Relaxed structures from a DFT study of the reaction ZnEt2 → ZnEt* + Et* (dissociative adsorption) on bare β-Si3N4(0001)

They can include metastable forms, forms that only their symmetry keeps from distorting, and reference structures, such as a clean host or a free molecule. Many lattices were held, and may come from another functional. Learned potentials proposed many of the starting structures, and made any amorphous part.

A free molecule (4 C, 10 H and 1 Zn atoms), relaxed in r2SCAN+rVV10:
15
pbc="F F F"
Zn -0.127 0.19 0.073
C 1.416 1.485 -2.033
C -0.002 1.036 -1.659
H 1.449 1.959 -3.02
H 1.817 2.21 -1.317
H 2.117 0.645 -2.058
H -0.386 0.339 -2.414
H -0.684 1.895 -1.677
C -1.231 -1.811 1.903
C -0.215 -0.666 1.804
H -1.019 -2.607 1.184
H -1.234 -2.271 2.898
H -2.251 -1.467 1.707
H -0.438 0.099 2.558
H 0.788 -1.036 2.051

A slab (4 C, 28 H, 60 N, 45 Si and 1 Zn atoms), relaxed in r2SCAN+rVV10 with the first 60 atoms held:
138
Lattice="13.1581 0 0 -6.5791 11.3953 0 0 0 25" pbc="T T F"
H 10.907 0.976 6
H 6.859 1.361 6
H 1.971 1.461 6
H 4.328 4.775 6
H 0.28 5.159 6
H 8.55 5.26 6
H -2.251 8.573 6
H 6.859 8.958 6
H 1.971 9.058 6
H 4.546 1.866 6.36
H -0.657 2.727 6.36
H 9.269 3.005 6.359
H -2.033 5.664 6.36
H 5.922 6.525 6.36
H 2.689 6.803 6.359
H 4.546 9.463 6.36
H -0.657 10.323 6.36
H -3.89 10.602 6.359
N 8.772 0 7.197
Si 10.487 0.212 7.197
Si 7.731 1.379 7.197
Si 1.52 2.207 7.197
N -0.203 2.392 7.197
N 4.609 2.426 7.197
N 8.752 2.779 7.197
N 2.193 3.798 7.197
Si 3.908 4.011 7.197
Si 1.152 5.177 7.197
Si 8.099 6.006 7.197
N -1.97 6.225 7.197
N 6.376 6.191 7.197
N 2.173 6.577 7.197
N -4.386 7.597 7.197
Si -2.672 7.809 7.197
Si 7.731 8.975 7.197
Si 1.52 9.804 7.197
N -0.203 9.989 7.197
N 4.609 10.023 7.197
N -4.406 10.375 7.197
N 4.386 0 8.649
N 10.985 1.02 8.649
N 1.97 1.372 8.649
N 6.783 1.406 8.649
Si 5.059 1.591 8.649
Si -1.152 2.42 8.649
Si 9.251 3.586 8.649
N -2.193 3.799 8.649
N 4.406 4.818 8.649
N 0.203 5.205 8.649
N 8.549 5.171 8.649
Si -1.52 5.389 8.649
Si 5.427 6.218 8.649
Si 2.672 7.384 8.649
N 4.386 7.597 8.649
N -2.173 8.617 8.649
N 1.97 8.969 8.649
N 6.782 9.003 8.649
Si 5.059 9.188 8.649
Si -1.152 10.017 8.649
Si -3.908 11.183 8.649
N 8.781 0.012 10.116
Si 10.515 0.207 10.131
Si 7.75 1.406 10.072
Si 1.485 2.209 10.07
N -0.232 2.363 10.109
N 4.656 2.415 10.115
N 8.741 2.824 10.113
N 2.195 3.8 10.123
Si 3.926 3.978 10.071
Si 1.167 5.203 10.072
Si 8.071 6.006 10.072
N -1.924 6.214 10.116
N 6.347 6.161 10.111
N 2.165 6.614 10.108
N 8.77 7.597 10.118
Si -2.655 7.779 10.07
Si 7.75 9.006 10.066
Si 1.497 9.82 10.064
N -0.231 9.955 10.108
N 4.646 10.018 10.104
N -4.421 10.422 10.114
N 6.819 1.325 11.54
N 2.036 1.448 11.54
N 4.342 4.825 11.542
N 8.589 5.238 11.55
N -2.268 8.627 11.54
N 6.806 8.938 11.535
N 2.023 9.038 11.524
N 10.977 0.972 11.622
Si 5.096 1.571 11.635
Si -1.172 2.396 11.638
Si 9.249 3.606 11.64
N 10.965 3.795 11.586
N 0.249 5.157 11.551
Si -1.492 5.371 11.639
Si 5.409 6.202 11.623
Si 2.653 7.42 11.615
N 4.382 7.591 11.6
Si 5.065 9.178 11.575
Si -1.17 9.995 11.632
Si -3.902 11.217 11.633
N -2.189 11.391 11.591
Si 7.978 1.435 12.784
Si 1.376 2.396 12.778
Si 3.905 3.774 12.796
Si 1.397 5.282 12.794
Si 7.912 6.168 12.79
Si -2.701 7.572 12.79
Si -5.197 9.071 12.774
Si 1.327 9.986 12.753
N 4.653 2.384 13.044
N -0.197 2.494 13.008
N 8.745 2.821 13.032
N -1.943 6.186 13.043
N 6.326 6.226 13.041
N 2.2 6.65 13.045
N -0.25 9.927 13.029
N 4.603 9.946 13.011
N -4.405 10.435 13.038
Si 10.584 0.144 13.138
N 2.187 11.375 13.225
N 2.235 3.83 13.263
N -4.384 7.606 13.252
Zn 4.491 8.614 14.334
H 11.203 2.013 14.602
H -0.012 0.303 14.779
C 11.053 0.942 14.751
C 12.273 0.319 15.436
H 10.172 0.847 15.399
H 4.179 6.449 15.403
H 5.501 10.678 15.744
H 6.628 6.96 15.812
C 4.495 7.411 15.823
H 12.54 0.872 16.341
C 5.854 7.285 16.514
H 3.719 7.711 16.535
H 6.181 8.232 16.954
H 5.824 6.547 17.324

A slab (4 C, 28 H, 60 N, 45 Si and 1 Zn atoms), relaxed in r2SCAN+rVV10 with the first 60 atoms held:
138
Lattice="13.1581 0 0 -6.5791 11.3953 0 0 0 25" pbc="T T F"
H 10.907 0.976 6
H 6.859 1.361 6
H 1.971 1.461 6
H 4.328 4.775 6
H 0.28 5.159 6
H 8.55 5.26 6
H -2.251 8.573 6
H 6.859 8.958 6
H 1.971 9.058 6
H 4.546 1.866 6.36
H -0.657 2.727 6.36
H 9.269 3.005 6.359
H -2.033 5.664 6.36
H 5.922 6.525 6.36
H 2.689 6.803 6.359
H 4.546 9.463 6.36
H -0.657 10.323 6.36
H -3.89 10.602 6.359
N 8.772 0 7.197
Si 10.487 0.212 7.197
Si 7.731 1.379 7.197
Si 1.52 2.207 7.197
N -0.203 2.392 7.197
N 4.609 2.426 7.197
N 8.752 2.779 7.197
N 2.193 3.798 7.197
Si 3.908 4.011 7.197
Si 1.152 5.177 7.197
Si 8.099 6.006 7.197
N -1.97 6.225 7.197
N 6.376 6.191 7.197
N 2.173 6.577 7.197
N -4.386 7.597 7.197
Si -2.672 7.809 7.197
Si 7.731 8.975 7.197
Si 1.52 9.804 7.197
N -0.203 9.989 7.197
N 4.609 10.023 7.197
N -4.406 10.375 7.197
N 4.386 0 8.649
N 10.985 1.02 8.649
N 1.97 1.372 8.649
N 6.783 1.406 8.649
Si 5.059 1.591 8.649
Si -1.152 2.42 8.649
Si 9.251 3.586 8.649
N -2.193 3.799 8.649
N 4.406 4.818 8.649
N 0.203 5.205 8.649
N 8.549 5.171 8.649
Si -1.52 5.389 8.649
Si 5.427 6.218 8.649
Si 2.672 7.384 8.649
N 4.386 7.597 8.649
N -2.173 8.617 8.649
N 1.97 8.969 8.649
N 6.782 9.003 8.649
Si 5.059 9.188 8.649
Si -1.152 10.017 8.649
Si -3.908 11.183 8.649
N 8.782 0.013 10.115
Si 10.517 0.204 10.131
Si 7.75 1.406 10.072
Si 1.485 2.209 10.071
N -0.232 2.363 10.11
N 4.658 2.415 10.116
N 8.74 2.824 10.113
N 2.196 3.801 10.123
Si 3.928 3.978 10.075
Si 1.167 5.201 10.07
Si 8.072 6.008 10.07
N -1.926 6.213 10.115
N 6.348 6.162 10.11
N 2.164 6.614 10.106
N -4.387 7.599 10.119
Si -2.654 7.779 10.071
Si 7.75 9.008 10.066
Si 1.497 9.822 10.064
N -0.23 9.956 10.106
N 4.646 10.014 10.106
N -4.42 10.423 10.114
N 6.821 1.322 11.542
N 2.035 1.448 11.541
N 4.346 4.824 11.549
N 0.246 5.155 11.547
N 8.592 5.24 11.546
N -2.263 8.628 11.539
N 6.807 8.939 11.535
N 2.024 9.041 11.523
N 10.984 0.962 11.626
Si 5.096 1.572 11.637
Si -1.172 2.392 11.641
Si 9.247 3.606 11.639
N 10.963 3.791 11.585
Si -1.495 5.367 11.637
Si 5.411 6.202 11.62
Si 2.648 7.422 11.61
N 4.379 7.587 11.602
Si 5.066 9.174 11.579
Si -1.168 9.998 11.631
Si -3.901 11.219 11.633
N -2.188 11.392 11.59
Si 7.982 1.433 12.783
Si 1.374 2.397 12.779
Si 3.908 3.782 12.813
Si 1.393 5.282 12.789
Si 7.921 6.173 12.786
Si -2.695 7.572 12.789
Si -5.194 9.071 12.773
Si 1.332 9.986 12.756
N 4.648 2.384 13.044
N -0.198 2.497 13.012
N 8.734 2.828 13.03
N -1.945 6.182 13.041
N 6.335 6.242 13.033
N 2.184 6.657 13.038
N -0.247 9.932 13.028
N 4.598 9.921 13.025
N -4.402 10.434 13.038
Si 10.594 0.127 13.139
N 2.195 11.375 13.227
N 2.232 3.833 13.259
N -4.378 7.609 13.254
Zn 4.427 8.533 14.306
C 11.073 0.932 14.737
H 10.748 1.976 14.73
H 12.164 0.954 14.794
H 4.95 5.514 15.032
H 3.201 5.735 15.254
C 4.181 5.935 15.691
H 9.394 0.16 15.92
C 10.487 0.19 15.945
C 4.39 7.436 15.885
H 4.264 10.548 16.006
H 5.341 7.624 16.401
H 3.608 7.845 16.537
H 4.238 5.396 16.644
H 10.785 0.674 16.879

A slab (4 C, 28 H, 60 N, 45 Si and 1 Zn atoms), relaxed in r2SCAN+rVV10 with the first 60 atoms held:
138
Lattice="13.1581 0 0 -6.5791 11.3953 0 0 0 25" pbc="T T F"
H 10.907 0.976 6
H 6.859 1.361 6
H 1.971 1.461 6
H 4.328 4.775 6
H 0.28 5.159 6
H 8.55 5.26 6
H -2.251 8.573 6
H 6.859 8.958 6
H 1.971 9.058 6
H 4.546 1.866 6.36
H -0.657 2.727 6.36
H 9.269 3.005 6.359
H -2.033 5.664 6.36
H 5.922 6.525 6.36
H 2.689 6.803 6.359
H 4.546 9.463 6.36
H -0.657 10.323 6.36
H -3.89 10.602 6.359
N 8.772 0 7.197
Si 10.487 0.212 7.197
Si 7.731 1.379 7.197
Si 1.52 2.207 7.197
N -0.203 2.392 7.197
N 4.609 2.426 7.197
N 8.752 2.779 7.197
N 2.193 3.798 7.197
Si 3.908 4.011 7.197
Si 1.152 5.177 7.197
Si 8.099 6.006 7.197
N -1.97 6.225 7.197
N 6.376 6.191 7.197
N 2.173 6.577 7.197
N -4.386 7.597 7.197
Si -2.672 7.809 7.197
Si 7.731 8.975 7.197
Si 1.52 9.804 7.197
N -0.203 9.989 7.197
N 4.609 10.023 7.197
N -4.406 10.375 7.197
N 4.386 0 8.649
N 10.985 1.02 8.649
N 1.97 1.372 8.649
N 6.783 1.406 8.649
Si 5.059 1.591 8.649
Si -1.152 2.42 8.649
Si 9.251 3.586 8.649
N -2.193 3.799 8.649
N 4.406 4.818 8.649
N 0.203 5.205 8.649
N 8.549 5.171 8.649
Si -1.52 5.389 8.649
Si 5.427 6.218 8.649
Si 2.672 7.384 8.649
N 4.386 7.597 8.649
N -2.173 8.617 8.649
N 1.97 8.969 8.649
N 6.782 9.003 8.649
Si 5.059 9.188 8.649
Si -1.152 10.017 8.649
Si -3.908 11.183 8.649
N 8.782 0.016 10.116
Si 10.516 0.206 10.136
Si 7.746 1.408 10.075
Si 1.486 2.21 10.07
N -0.233 2.358 10.11
N 4.66 2.417 10.117
N 8.742 2.823 10.113
N 2.196 3.801 10.122
Si 3.929 3.979 10.086
Si 1.168 5.197 10.068
Si 8.077 6.008 10.069
N -1.928 6.211 10.115
N 6.353 6.168 10.104
N 2.166 6.611 10.104
N -4.386 7.6 10.12
Si -2.652 7.78 10.071
Si 7.753 9.01 10.065
Si 1.496 9.826 10.06
N -0.23 9.961 10.105
N 4.643 10.014 10.102
N -4.417 10.423 10.115
N 6.819 1.324 11.546
N 2.041 1.451 11.536
N 0.247 5.162 11.545
N 8.6 5.236 11.543
N -2.26 8.632 11.535
N 6.808 8.949 11.533
N 2.02 9.039 11.516
N 4.394 0.005 11.595
N 10.993 0.941 11.64
Si 5.091 1.589 11.649
Si -1.166 2.379 11.648
Si 9.253 3.6 11.641
N 10.97 3.783 11.587
N 4.351 4.832 11.551
Si -1.494 5.363 11.635
Si 5.42 6.198 11.604
Si 2.64 7.423 11.599
N 4.381 7.588 11.625
Si 5.068 9.184 11.573
Si -1.168 10.005 11.631
Si -3.897 11.224 11.634
Si 7.986 1.428 12.784
Si 1.39 2.412 12.77
Si 1.395 5.283 12.784
Si 7.938 6.18 12.778
Si -2.687 7.579 12.788
Si -5.193 9.079 12.773
Si 1.329 9.982 12.753
Si 3.945 3.843 12.884
N 4.654 2.412 13.047
N -0.184 2.491 13.01
N 8.748 2.818 13.032
N -1.946 6.184 13.037
N 6.352 6.256 13.011
N 2.178 6.668 13.034
N -0.25 9.924 13.028
N 4.574 9.874 13.036
N -4.398 10.44 13.038
Si 10.593 0.091 13.156
N 2.192 11.366 13.229
N 2.235 3.844 13.254
N -4.37 7.618 13.252
Zn 4.428 8.251 14.088
H 4.532 5.185 14.268
H 11.203 1.968 14.618
H 0.032 0.33 14.752
C 11.079 0.893 14.761
H 3.056 5.451 15.258
C 4.139 5.539 15.278
C 12.322 0.285 15.415
H 10.212 0.771 15.424
C 4.598 6.966 15.535
H 5.587 10.627 15.673
H 5.66 6.975 15.798
H 4.549 4.813 15.986
H 12.577 0.811 16.339
H 4.052 7.334 16.413

A slab (4 C, 28 H, 60 N, 45 Si and 1 Zn atoms), relaxed in r2SCAN+rVV10 with the first 60 atoms held:
138
Lattice="13.1581 0 0 -6.5791 11.3953 0 0 0 25" pbc="T T F"
H 10.907 0.976 6
H 6.859 1.361 6
H 1.971 1.461 6
H 4.328 4.775 6
H 0.28 5.159 6
H 8.55 5.26 6
H -2.251 8.573 6
H 6.859 8.958 6
H 1.971 9.058 6
H 4.546 1.866 6.36
H -0.657 2.727 6.36
H 9.269 3.005 6.359
H -2.033 5.664 6.36
H 5.922 6.525 6.36
H 2.689 6.803 6.359
H 4.546 9.463 6.36
H -0.657 10.323 6.36
H -3.89 10.602 6.359
N 8.772 0 7.197
Si 10.487 0.212 7.197
Si 7.731 1.379 7.197
Si 1.52 2.207 7.197
N -0.203 2.392 7.197
N 4.609 2.426 7.197
N 8.752 2.779 7.197
N 2.193 3.798 7.197
Si 3.908 4.011 7.197
Si 1.152 5.177 7.197
Si 8.099 6.006 7.197
N -1.97 6.225 7.197
N 6.376 6.191 7.197
N 2.173 6.577 7.197
N -4.386 7.597 7.197
Si -2.672 7.809 7.197
Si 7.731 8.975 7.197
Si 1.52 9.804 7.197
N -0.203 9.989 7.197
N 4.609 10.023 7.197
N -4.406 10.375 7.197
N 4.386 0 8.649
N 10.985 1.02 8.649
N 1.97 1.372 8.649
N 6.783 1.406 8.649
Si 5.059 1.591 8.649
Si -1.152 2.42 8.649
Si 9.251 3.586 8.649
N -2.193 3.799 8.649
N 4.406 4.818 8.649
N 0.203 5.205 8.649
N 8.549 5.171 8.649
Si -1.52 5.389 8.649
Si 5.427 6.218 8.649
Si 2.672 7.384 8.649
N 4.386 7.597 8.649
N -2.173 8.617 8.649
N 1.97 8.969 8.649
N 6.782 9.003 8.649
Si 5.059 9.188 8.649
Si -1.152 10.017 8.649
Si -3.908 11.183 8.649
N 8.782 0.012 10.115
Si 10.516 0.205 10.13
Si 7.75 1.406 10.071
Si 1.485 2.209 10.071
N -0.232 2.365 10.11
N 4.657 2.415 10.115
N 8.74 2.824 10.113
N 2.196 3.8 10.122
Si 3.926 3.978 10.071
Si 1.167 5.202 10.071
Si 8.07 6.007 10.071
N -1.925 6.213 10.115
N 6.347 6.162 10.112
N 2.164 6.614 10.107
N -4.387 7.598 10.116
Si -2.655 7.779 10.07
Si 7.751 9.006 10.066
Si 1.497 9.82 10.064
N -0.23 9.955 10.107
N 4.647 10.016 10.106
N -4.421 10.423 10.114
N 6.82 1.321 11.54
N 2.033 1.447 11.541
N 4.341 4.823 11.543
N 0.248 5.154 11.549
N 8.589 5.241 11.549
N -2.267 8.627 11.54
N 6.808 8.935 11.534
N 2.024 9.039 11.525
N 10.98 0.971 11.62
Si 5.097 1.57 11.635
Si -1.173 2.397 11.639
Si 9.246 3.608 11.64
N 10.963 3.795 11.586
Si -1.494 5.37 11.638
Si 5.409 6.201 11.625
Si 2.651 7.42 11.612
N 4.381 7.59 11.602
Si 5.067 9.175 11.579
Si -1.17 9.996 11.632
Si -3.902 11.217 11.633
N -2.189 11.391 11.589
Si 7.98 1.436 12.783
Si 1.371 2.394 12.781
Si 3.902 3.771 12.795
Si 1.395 5.279 12.792
Si 7.91 6.168 12.791
Si -2.701 7.569 12.789
Si -5.195 9.07 12.773
Si 1.33 9.989 12.754
N 4.653 2.383 13.043
N -0.201 2.495 13.013
N 8.734 2.829 13.031
N -1.941 6.185 13.043
N 6.324 6.224 13.044
N 2.195 6.649 13.04
N -0.248 9.934 13.028
N 4.61 9.941 13.02
N -4.403 10.433 13.038
Si 10.593 0.142 13.133
N 2.194 11.377 13.224
N 2.233 3.828 13.264
N -4.384 7.605 13.252
Zn 4.395 8.599 14.327
C 11.067 0.939 14.738
H 10.785 1.995 14.725
H 12.157 0.915 14.815
H 4.351 6.42 15.429
H 1.981 7.285 15.715
C 4.153 7.424 15.821
C 10.428 0.226 15.936
H 9.337 0.285 15.914
H 4.117 10.556 15.98
C 2.761 7.503 16.45
H 4.931 7.629 16.567
H 10.767 0.667 16.877
H 2.555 8.494 16.867
H 2.652 6.781 17.268

A slab (4 C, 28 H, 60 N, 45 Si and 1 Zn atoms), relaxed in r2SCAN+rVV10 with the first 60 atoms held:
138
Lattice="13.1581 0 0 -6.5791 11.3953 0 0 0 25" pbc="T T F"
H 10.907 0.976 6
H 6.859 1.361 6
H 1.971 1.461 6
H 4.328 4.775 6
H 0.28 5.159 6
H 8.55 5.26 6
H -2.251 8.573 6
H 6.859 8.958 6
H 1.971 9.058 6
H 4.546 1.866 6.36
H -0.657 2.727 6.36
H 9.268 3.005 6.359
H -2.033 5.664 6.36
H 5.922 6.525 6.36
H 2.69 6.803 6.359
H 4.546 9.463 6.36
H -0.657 10.323 6.36
H -3.89 10.602 6.359
N 8.772 0 7.197
Si 10.487 0.212 7.197
Si 7.731 1.378 7.197
Si 1.52 2.207 7.197
N -0.203 2.392 7.197
N 4.609 2.426 7.197
N 8.752 2.779 7.197
N 2.193 3.798 7.197
Si 3.908 4.011 7.197
Si 1.152 5.177 7.197
Si 8.099 6.006 7.197
N -1.97 6.225 7.197
N 6.376 6.19 7.197
N 2.173 6.577 7.197
N -4.386 7.597 7.197
Si -2.672 7.809 7.197
Si 7.731 8.975 7.197
Si 1.52 9.804 7.197
N -0.203 9.989 7.197
N 4.609 10.023 7.197
N -4.406 10.375 7.197
N 4.386 0 8.649
N 10.985 1.02 8.649
N 1.97 1.372 8.649
N 6.782 1.406 8.649
Si 5.059 1.591 8.649
Si -1.152 2.42 8.649
Si 9.251 3.586 8.649
N -2.193 3.798 8.649
N 4.406 4.818 8.649
N 0.203 5.205 8.649
N 8.549 5.171 8.649
Si -1.52 5.39 8.649
Si 5.427 6.218 8.649
Si 2.672 7.384 8.649
N 4.386 7.597 8.649
N -2.173 8.617 8.649
N 1.97 8.969 8.649
N 6.782 9.003 8.649
Si 5.059 9.188 8.649
Si -1.152 10.017 8.649
Si -3.908 11.183 8.649
Si 10.473 0.205 10.067
Si 7.743 1.395 10.073
Si 1.481 2.202 10.073
N -0.246 2.359 10.123
N 4.659 2.418 10.11
N 8.738 2.822 10.118
N 2.191 3.8 10.122
Si 3.92 3.963 10.059
Si 1.163 5.197 10.072
Si 8.08 6.008 10.075
N -1.941 6.206 10.114
N 6.346 6.157 10.109
N 2.177 6.601 10.103
N 8.764 7.589 10.121
Si -2.658 7.792 10.075
Si 7.756 9.014 10.114
Si 1.474 9.78 10.133
N -0.234 9.953 10.106
N 4.628 10.029 10.076
N -4.414 10.416 10.104
N 2.19 11.384 10.122
N 4.396 0.007 11.548
N 6.819 1.322 11.532
N 2.035 1.435 11.518
N 4.353 4.787 11.545
N -2.268 8.652 11.519
Si 5.129 9.224 11.502
N 10.939 0.952 11.574
Si 5.099 1.558 11.627
N 10.939 3.789 11.611
N 0.231 5.135 11.552
N 8.492 5.231 11.592
Si -1.518 5.379 11.645
Si 5.393 6.159 11.565
Si 2.629 7.411 11.605
N 4.397 7.602 11.62
N 1.975 8.994 11.604
N 6.824 8.991 11.586
Si -1.152 10.019 11.644
Si -3.885 11.191 11.629
Si -1.192 2.389 11.654
Si 9.212 3.604 11.666
Si 7.966 1.402 12.777
Si 1.329 2.269 12.799
Si 3.862 3.712 12.781
Si 1.4 5.185 12.776
Si 7.91 6.273 12.799
Si -2.729 7.618 12.77
Si 3.798 11.3 12.794
N -0.251 2.359 13.049
N 4.672 2.365 13.048
N 8.731 2.789 13.044
N -1.97 6.222 13.02
N 2.326 6.482 12.988
N -0.273 9.946 13.031
N 4.605 9.884 13.003
N -4.417 10.512 13.032
N 6.27 6.336 13.051
Si 7.779 9.204 13.1
Si 1.338 9.702 13.134
N -4.387 7.659 13.241
N 2.176 11.358 13.248
N 2.193 3.723 13.261
Zn 5.021 7.915 13.645
H 2.779 8.219 14.563
C 1.926 8.894 14.733
H 0.407 7.334 14.837
C 6.884 9.227 14.791
H 6.342 10.173 14.851
H 6.136 8.444 15.101
H 2.294 9.71 15.367
C 0.816 8.133 15.459
H -0.013 8.807 15.691
H -4.422 9.898 15.673
H -4.717 8.171 15.913
C -5.194 9.153 15.883
H 1.174 7.694 16.394
H 7.538 9.361 16.867
